Relaxed surfaces of Y2NF3 (P42/mcm)

Miller indices refer to the conventional cell with roughly a = 5.4 Å, c = 5.6 Å. A slab's termination, or an adsorbate's site, needn't be the most stable one. Unless it was free, the lattice is the bulk crystal's, which may come from another functional.

A (111) slab (24 F, 8 N and 16 Y atoms), relaxed in r2SCAN with the first 24 atoms held:
48
Lattice="7.7957 0 0 3.8979 6.7615 0 0 0 26.4474" pbc="T T F"
F 1.949 0.015 10.835
F 5.847 0.015 10.835
N 3.898 3.396 10.835
F 7.796 3.396 10.835
Y 3.898 1.289 11.425
Y 5.595 4.525 11.631
Y 9.997 4.525 11.631
Y 7.796 0.998 11.837
F 1.949 2.272 12.427
F 5.847 2.272 12.427
N 3.898 5.653 12.427
F 7.796 5.653 12.427
F 3.898 1.149 14.02
N 7.796 1.149 14.02
F 5.847 4.53 14.02
F 9.745 4.53 14.02
Y 3.898 5.804 14.61
Y 1.697 2.278 14.816
Y 6.099 2.278 14.816
Y 7.796 5.513 15.022
F 1.949 0.025 15.612
F 5.847 0.025 15.612
F 3.898 3.406 15.612
N 7.796 3.406 15.612
N 7.796 5.542 7.621
F 1.858 2.413 7.676
F 5.938 2.413 7.676
F 3.898 5.595 7.84
Y 7.796 3.556 8.425
Y 6.129 6.739 8.395
Y 9.462 6.739 8.395
Y 3.898 3.265 8.688
N 3.898 1.128 9.213
F 7.796 1.17 9.297
F 5.877 4.55 9.335
F 9.715 4.55 9.335
F 1.979 2.253 17.112
F 5.817 2.253 17.112
F 3.898 5.632 17.15
N 7.796 5.674 17.235
Y 7.796 3.537 17.759
Y 3.898 3.246 18.023
Y 2.231 0.063 18.052
Y 5.564 0.063 18.052
F 7.796 1.207 18.607
N 3.898 1.261 18.827
F 5.756 4.389 18.771
F 9.836 4.389 18.771

A (100) slab (12 F, 4 N and 8 Y atoms), relaxed in r2SCAN with the first 8 atoms held:
24
Lattice="5.5124 0 0 0 5.5249 0 0 0 26.3248" pbc="T T F"
Y 1.2 0 11.606
Y 4.313 2.762 11.606
F 0 1.381 13.162
F 2.756 1.381 13.162
F 0 4.144 13.162
F 2.756 4.144 13.162
Y 4.313 0 14.719
Y 1.2 2.762 14.719
F 0 4.144 7.778
F 2.756 1.381 8.12
Y 1.176 2.803 9.178
Y 4.336 5.485 9.178
N 0 1.381 10.249
F 2.756 4.144 10.25
N 0 4.144 10.499
F 2.756 1.381 10.618
F 2.756 4.144 15.707
N 0 1.381 15.825
F 2.756 1.381 16.075
N 0 4.144 16.075
Y 1.176 0.04 17.147
Y 4.336 2.722 17.147
F 2.756 4.144 18.204
F 0 1.381 18.547

A (212) slab (36 F, 12 N and 24 Y atoms), relaxed in r2SCAN with the first 28 atoms held:
72
Lattice="7.8045 0 0 -3.8935 11.695 0 0 0 26.3359" pbc="T T F"
F 0.995 5.528 11.329
F 4.898 5.528 11.329
F -0.951 11.375 11.329
F 2.951 11.375 11.329
Y 1.126 9.866 11.729
Y -3.028 9.95 11.967
N 0.995 2.93 12.248
F 4.898 2.93 12.248
F -0.951 8.777 12.248
N 2.951 8.777 12.248
Y 6.975 1.756 12.53
Y 2.821 1.841 12.768
F 0.995 0.331 13.168
F 4.898 0.331 13.168
F -0.951 6.179 13.168
F 2.951 6.179 13.168
Y 1.126 4.67 13.568
Y 4.776 4.754 13.806
F -0.951 3.581 14.088
N 2.951 3.581 14.088
N -2.898 9.428 14.088
F 1.004 9.428 14.088
Y 3.081 8.255 14.369
Y -1.073 8.339 14.607
F 2.951 0.982 15.007
F 6.853 0.982 15.007
F 1.004 6.83 15.007
F 4.906 6.83 15.007
F -1.091 10.515 7.623
F 2.962 10.251 7.746
Y -2.747 8.953 8.26
N -1.024 7.784 8.421
Y 0.915 8.753 8.357
N 4.805 1.672 8.5
F 3.143 7.685 8.496
F 1.136 1.627 8.592
Y 3.102 0.538 9.033
Y 6.644 0.645 9.013
F -0.896 4.874 9.495
F 0.972 10.77 9.548
F -2.862 10.71 9.626
F 2.902 4.764 9.658
Y 5.027 3.407 9.852
Y 0.878 3.459 10.176
N 1.01 8.103 10.345
N 6.823 2.284 10.397
F 4.926 8.149 10.431
F 2.993 2.272 10.507
Y -0.864 6.93 10.471
Y 2.843 7.01 10.879
Y -2.79 11.196 15.457
F 0.953 4.238 15.828
N 4.927 4.226 15.938
F 2.931 10.057 15.905
Y 0.917 11.275 15.865
N -0.957 10.103 15.991
Y 3.068 3.051 16.16
Y 6.724 3.103 16.484
F 1.044 1.747 16.678
F 2.915 7.495 16.71
F 4.842 1.636 16.841
F -0.919 7.436 16.788
Y 5.107 5.865 17.323
Y 0.844 5.972 17.303
F 2.81 4.883 17.744
N -0.859 4.838 17.836
F -3.09 10.52 17.839
N 1.077 10.422 17.915
Y -0.862 9.452 17.979
Y 2.8 9.252 18.076
F 4.895 7.954 18.59
F 1.144 7.69 18.713

A (110) slab (18 F, 6 N and 12 Y atoms), relaxed in r2SCAN with the first 16 atoms held:
36
Lattice="5.5249 0 0 0 7.7957 0 0 0 26.9936" pbc="T T F"
F 1.381 1.949 11.548
F 4.144 1.949 11.548
F 1.381 5.847 11.548
F 4.144 5.847 11.548
Y 0 0 11.8
N 1.381 0 13.497
N 4.144 0 13.497
Y 2.762 1.697 13.497
F 1.381 3.898 13.497
F 4.144 3.898 13.497
Y 2.762 6.099 13.497
Y 0 0 15.193
F 1.381 1.949 15.446
F 4.144 1.949 15.446
F 1.381 5.847 15.446
F 4.144 5.847 15.446
F 1.739 2.118 7.636
F 1.739 5.678 7.636
Y 0.485 3.898 8.006
N 4.303 3.898 9.339
Y 2.826 2.099 9.603
Y 2.826 5.697 9.603
F 4.204 0 9.682
N 1.556 3.898 9.783
F 1.647 0 9.86
Y 0.016 3.898 11.301
Y 5.509 3.898 15.692
F 3.878 0 17.134
N 3.969 3.898 17.21
F 1.321 0 17.312
Y 2.699 2.099 17.39
Y 2.699 5.697 17.39
N 1.221 3.898 17.654
Y 5.04 3.898 18.987
F 3.785 2.118 19.357
F 3.785 5.678 19.357
